Relaxed point defects in MgZn7Se8 (F-43m)

Each is one defect in a periodic cell, named by the atoms that it adds and removes. Nearby atoms may have rearranged, and its site needn't be the most stable one. Unless it was free, the lattice is the bulk crystal's, which may come from another functional.

Cr in place of one Zn atom (CrMg4Se32Zn27, charge +2, atomic moments summing to 1.9 μB), loosely relaxed in HSE06:
64
Lattice="0 11.4021 0 -11.4021 0 0 0 0 11.4021" pbc="T T T"
Zn -2.846 2.844 -0.001
Zn -0.002 5.697 -0.001
Zn -8.557 8.555 -0.001
Zn -2.848 8.554 0.003
Zn -5.705 11.399 -0.001
Se -4.272 1.434 1.431
Se -7.147 4.254 1.441
Se -1.437 4.275 1.433
Se -9.967 7.13 1.432
Se -1.452 9.949 1.448
Se -7.126 9.964 1.433
Se -9.945 1.457 1.452
Se -4.25 7.151 1.451
Zn -5.756 2.814 2.812
Zn -0.003 2.844 2.842
Zn -8.588 5.645 2.812
Zn -2.826 5.741 2.821
Zn -5.661 8.576 2.821
Zn -0.007 8.554 2.844
Zn -8.558 11.398 2.842
Zn -2.848 11.395 2.844
Se -7.154 1.449 4.245
Se -9.953 4.248 4.245
Se -1.456 7.152 4.245
Se -4.25 9.945 4.245
Se -1.436 1.434 4.267
Se -4.327 4.305 4.32
Se -7.098 7.076 4.319
Se -9.967 9.966 4.267
Zn -8.583 2.818 5.649
Mg -5.695 0.001 5.69
Mg -11.4 5.706 5.69
Cr -5.684 5.72 5.676
Zn -2.826 8.576 5.656
Zn -0.002 11.399 5.7
Zn -2.817 2.814 5.751
Zn -8.588 8.584 5.751
Se -7.056 4.346 7.049
Se -9.966 1.435 7.122
Se -4.25 1.449 7.149
Se -1.446 4.254 7.142
Se -4.326 7.076 7.092
Se -9.953 7.151 7.149
Se -7.147 9.955 7.142
Se -1.437 9.965 7.121
Zn -5.655 2.819 8.578
Zn -0.001 2.846 8.551
Zn -2.816 5.646 8.584
Zn -8.583 5.746 8.578
Zn -5.756 8.585 8.583
Zn -0.002 8.555 8.553
Zn -8.555 11.401 8.551
Zn -2.847 11.399 8.553
Se -1.457 1.458 9.939
Se -4.25 4.247 9.948
Se -7.154 7.151 9.948
Se -9.943 9.944 9.939
Se -7.126 1.435 9.962
Se -9.966 4.275 9.962
Se -1.435 7.13 9.964
Se -4.272 9.966 9.964
Mg -11.399 0.003 11.393
Zn -8.557 2.845 11.399
Mg -5.696 5.706 11.395

Cr in place of one Zn atom (CrMg4Se32Zn27, charge +1, atomic moments summing to 2.7 μB), loosely relaxed in HSE06:
64
Lattice="0 11.4021 0 -11.4021 0 0 0 0 11.4021" pbc="T T T"
Zn -8.558 2.844 0.001
Se -4.277 1.437 1.43
Se -7.15 4.252 1.444
Se -1.426 4.273 1.422
Se -9.965 7.124 1.43
Se -4.242 7.159 1.439
Se -7.128 9.975 1.422
Se -1.45 9.952 1.445
Se -9.949 1.453 1.457
Zn -8.553 -0.001 2.848
Zn -2.845 0.002 2.841
Zn -5.731 2.84 2.837
Zn -0.001 2.849 2.848
Zn -8.561 5.671 2.837
Zn -2.822 5.733 2.817
Zn -11.399 8.556 2.841
Zn -5.669 8.579 2.817
Se -7.157 1.458 4.247
Se -9.944 4.245 4.247
Se -1.444 7.159 4.236
Se -4.242 9.957 4.236
Se -1.435 1.437 4.273
Se -4.282 4.341 4.276
Se -7.061 7.119 4.277
Se -9.965 9.967 4.273
Mg -5.697 0.004 5.691
Zn -8.581 2.82 5.692
Zn -2.843 2.841 5.725
Mg -11.398 5.705 5.691
Cr -5.719 5.682 5.722
Zn -8.561 8.559 5.725
Zn -2.821 8.58 5.663
Zn -0.003 11.399 5.7
Se -9.984 1.418 7.129
Se -1.449 4.252 7.144
Se -4.279 7.123 7.059
Se -7.15 9.952 7.144
Se -1.427 9.975 7.124
Se -4.253 1.457 7.151
Se -7.157 4.246 7.152
Se -9.945 7.149 7.151
Zn -2.852 -0.001 8.548
Zn -0.001 8.549 8.548
Zn -5.697 2.82 8.576
Zn -0.006 2.844 8.553
Zn -8.582 5.705 8.577
Zn -2.842 5.67 8.557
Zn -5.731 8.559 8.557
Zn -8.557 11.396 8.553
Se -1.462 1.454 9.943
Se -4.253 4.244 9.939
Se -7.157 7.149 9.939
Se -9.947 9.939 9.942
Se -7.134 1.417 9.979
Se -9.984 4.267 9.98
Se -1.435 7.124 9.959
Se -4.277 9.967 9.959
Mg -11.398 0.004 11.391
Zn -2.852 2.849 11.398
Mg -5.697 5.705 11.392
Zn -0.003 5.697 11.401
Zn -8.553 8.55 11.399
Zn -2.846 8.556 11.395
Zn -5.704 11.399 11.401

Cr in place of one Zn atom (CrMg4Se32Zn27, atomic moments summing to 3.4 μB), relaxed in HSE06:
64
Lattice="0 11.4021 0 -11.4021 0 0 0 0 11.4021" pbc="T T T"
Zn -8.553 2.845 -0.001
Zn -2.856 2.847 0.004
Zn -0.005 5.697 0.001
Se -4.281 1.428 1.428
Se -7.148 4.248 1.439
Se -1.421 4.274 1.418
Se -9.988 7.131 1.406
Se -4.248 7.161 1.437
Se -7.122 9.98 1.423
Se -1.452 9.96 1.449
Se -9.952 1.451 1.452
Zn -8.588 5.68 2.814
Zn -2.824 5.726 2.82
Zn -5.707 8.543 2.843
Zn 0.001 8.556 2.843
Zn -8.549 0.003 2.852
Zn -0.007 2.847 2.851
Zn -5.703 2.862 2.85
Zn -2.859 11.398 2.855
Se -7.151 1.462 4.246
Se -9.955 4.242 4.245
Se -4.238 4.31 4.233
Se -7.171 7.111 4.203
Se -1.442 7.161 4.243
Se -4.253 9.94 4.246
Se -1.432 1.429 4.275
Se -9.975 9.979 4.271
Mg -5.696 0.004 5.69
Zn -0.003 -0.001 5.698
Zn -8.561 2.85 5.708
Zn -2.856 2.862 5.698
Mg -11.398 5.703 5.692
Cr -5.695 5.701 5.694
Zn -8.551 8.539 5.685
Zn -2.849 8.544 5.7
Se -9.978 1.419 7.122
Se -4.252 1.462 7.145
Se -1.443 4.247 7.143
Se -9.951 7.156 7.146
Se -7.141 9.935 7.135
Se -1.426 9.977 7.116
Se -7.186 4.258 7.18
Se -4.208 7.114 7.168
Zn -2.855 0.003 8.542
Zn -0.003 2.844 8.548
Zn -5.691 8.54 8.548
Zn -0.001 8.552 8.545
Zn -8.544 11.389 8.539
Zn -5.714 2.851 8.556
Zn -8.583 5.702 8.578
Zn -2.819 5.68 8.582
Se -1.459 1.452 9.947
Se -7.153 7.154 9.945
Se -9.945 9.948 9.942
Se -7.128 1.42 9.974
Se -4.25 4.241 9.952
Se -9.991 4.268 9.986
Se -1.412 7.131 9.983
Se -4.274 9.98 9.97
Mg -11.399 0.002 11.392
Zn -5.703 -0.001 11.401
Mg -5.697 5.703 11.394
Zn -8.549 8.551 11.401
Zn -2.847 8.557 11.398

Cr in place of one Zn atom (CrMg4Se32Zn27, charge -1, atomic moments summing to 3.9 μB), relaxed in HSE06:
64
Lattice="0 11.4021 0 -11.4021 0 0 0 0 11.4021" pbc="T T T"
Se -4.271 1.412 1.409
Se -9.947 1.455 1.449
Se -7.155 4.246 1.45
Se -1.413 4.271 1.408
Se -9.99 7.13 1.409
Se -1.451 9.95 1.446
Se -7.131 9.989 1.408
Se -4.245 7.157 1.454
Zn -0.003 2.85 2.85
Zn -5.683 2.851 2.848
Zn -8.551 5.719 2.848
Zn -2.855 5.677 2.85
Zn -5.724 8.547 2.85
Zn -0.004 8.548 2.85
Zn -8.552 11.399 2.85
Zn -2.853 11.398 2.849
Se -7.16 1.458 4.237
Se -9.943 4.242 4.237
Se -4.224 4.222 4.22
Se -7.18 7.178 4.219
Se -1.46 7.157 4.239
Se -4.244 9.942 4.239
Se -1.413 1.411 4.266
Se -9.99 9.988 4.266
Mg -5.699 0.003 5.693
Zn -8.551 2.85 5.719
Zn -2.852 2.851 5.679
Mg -11.399 5.703 5.693
Cr -5.703 5.7 5.701
Zn -8.551 8.549 5.678
Zn -2.854 8.547 5.72
Zn -0.001 11.4 5.7
Se -9.988 1.413 7.126
Se -1.455 4.246 7.15
Se -7.155 9.947 7.149
Se -1.413 9.989 7.126
Se -4.243 1.457 7.154
Se -7.179 4.223 7.174
Se -9.944 7.159 7.154
Se -4.223 7.178 7.176
Zn -5.723 2.85 8.547
Zn -0.002 2.852 8.545
Zn -8.552 5.678 8.547
Zn -2.852 5.719 8.547
Zn -5.683 8.55 8.547
Zn -0.003 8.547 8.547
Zn -8.549 11.399 8.545
Zn -2.855 11.399 8.547
Se -1.455 1.455 9.942
Se -4.242 4.242 9.938
Se -7.16 7.159 9.938
Se -9.947 9.946 9.942
Se -7.13 1.413 9.983
Se -9.988 4.271 9.984
Se -1.413 7.13 9.986
Se -4.272 9.989 9.986
Mg -11.4 0.002 11.393
Zn -2.855 2.85 11.4
Zn -8.549 2.852 11.399
Mg -5.699 5.703 11.393
Zn -0.001 5.698 11.399
Zn -8.551 8.547 11.4
Zn -2.854 8.548 11.401
Zn -5.704 11.4 11.4

Cr in place of one Zn atom (CrMg4Se32Zn27, charge +4, atomic moments summing to 3.4 μB), relaxed in HSE06:
64
Lattice="0 11.4021 0 -11.4021 0 0 0 0 11.4021" pbc="T T T"
Zn -8.557 2.845 0.006
Zn -0.008 5.701 0.003
Zn -2.851 8.551 0.004
Zn -5.701 11.393 0.003
Se -4.272 1.439 1.428
Se -9.943 1.458 1.446
Se -7.149 4.253 1.437
Se -1.433 4.275 1.428
Se -9.963 7.129 1.428
Se -4.245 7.157 1.448
Se -1.452 9.949 1.447
Se -7.126 9.969 1.428
Zn -8.559 0.001 2.845
Zn -5.757 2.817 2.817
Zn 0.001 2.842 2.845
Zn -8.585 5.645 2.817
Zn -2.831 5.732 2.825
Zn -5.669 8.571 2.825
Zn -0.01 8.55 2.847
Zn -2.852 11.392 2.847
Se -7.156 1.45 4.239
Se -9.952 4.246 4.239
Se -1.454 7.157 4.239
Se -4.245 9.948 4.239
Se -1.433 1.438 4.267
Se -4.323 4.304 4.317
Se -7.098 7.08 4.317
Se -9.963 9.969 4.267
Mg -5.701 0.004 5.695
Zn -8.581 2.821 5.651
Mg -11.397 5.7 5.695
Cr -5.69 5.713 5.696
Zn -2.829 8.572 5.664
Zn -0.008 11.393 5.698
Zn -2.822 2.817 5.751
Zn -8.585 8.58 5.751
Se -9.961 1.441 7.122
Se -7.07 4.331 7.064
Se -1.442 4.252 7.143
Se -4.316 7.085 7.1
Se -7.149 9.96 7.143
Se -1.433 9.969 7.122
Se -4.243 1.45 7.15
Se -9.952 7.158 7.15
Zn -2.849 0.001 8.554
Zn -5.657 2.822 8.574
Zn -0.01 2.845 8.552
Zn -2.82 5.644 8.58
Zn -8.58 5.745 8.574
Zn -5.757 8.581 8.58
Zn 0.001 8.552 8.554
Zn -8.556 11.391 8.552
Se -1.453 1.46 9.937
Se -4.244 4.246 9.946
Se -7.156 7.158 9.946
Se -9.942 9.949 9.937
Se -7.126 1.441 9.956
Se -9.961 4.276 9.956
Se -1.433 7.13 9.958
Se -4.272 9.968 9.958
Mg -11.4 0.001 11.393
Zn -2.85 2.843 11.396
Mg -5.701 5.7 11.392
Zn -8.559 8.552 11.396

Cr in place of one Zn atom (CrMg4Se32Zn27, charge -2, atomic moments summing to 3.3 μB), relaxed in HSE06:
64
Lattice="0 11.4021 0 -11.4021 0 0 0 0 11.4021" pbc="T T T"
Zn -2.853 2.848 0.001
Zn -8.552 8.549 0
Se -4.275 1.413 1.409
Se -9.949 1.453 1.447
Se -7.157 4.245 1.447
Se -1.416 4.272 1.411
Se -9.988 7.127 1.408
Se -4.244 7.158 1.446
Se -7.129 9.986 1.411
Se -1.453 9.951 1.446
Zn -2.85 0.002 2.845
Zn -0.007 2.848 2.849
Zn -5.683 2.853 2.842
Zn -8.552 5.717 2.842
Zn -2.852 5.682 2.848
Zn -5.723 8.547 2.849
Zn -11.398 8.555 2.843
Zn -8.552 11.398 2.848
Se -7.156 1.453 4.237
Se -9.951 4.243 4.237
Se -4.218 4.216 4.213
Se -7.186 7.181 4.215
Se -1.449 7.16 4.237
Se -4.244 9.949 4.238
Se -1.416 1.413 4.271
Se -9.989 9.989 4.27
Mg -5.701 0 5.695
Zn -0.002 0 5.702
Zn -8.554 2.848 5.717
Zn -2.849 2.852 5.681
Cr -5.704 5.696 5.703
Mg 0 5.699 5.696
Zn -2.851 8.549 5.716
Zn -8.551 8.554 5.679
Se -9.986 1.414 7.124
Se -1.416 9.986 7.125
Se -4.244 1.451 7.153
Se -7.187 4.215 7.181
Se -1.451 4.243 7.153
Se -9.95 7.159 7.153
Se -4.217 7.184 7.181
Se -7.156 9.949 7.151
Zn -8.547 0.001 8.544
Zn -5.723 2.848 8.55
Zn -11.398 2.852 8.545
Zn -8.554 5.68 8.55
Zn -2.848 5.715 8.546
Zn -0.006 8.548 8.549
Zn -5.682 8.555 8.545
Zn -2.853 11.397 8.549
Se -1.453 1.453 9.944
Se -4.243 4.243 9.946
Se -7.157 7.16 9.944
Se -9.948 9.948 9.943
Se -7.129 1.413 9.983
Se -9.987 4.272 9.983
Se -1.416 7.126 9.984
Se -4.274 9.989 9.984
Mg 0 -0.001 11.396
Zn -8.548 2.852 11.396
Mg -5.702 5.7 11.396
Zn -0.002 5.695 11.398
Zn -2.85 8.553 11.395
Zn -5.706 11.401 11.399
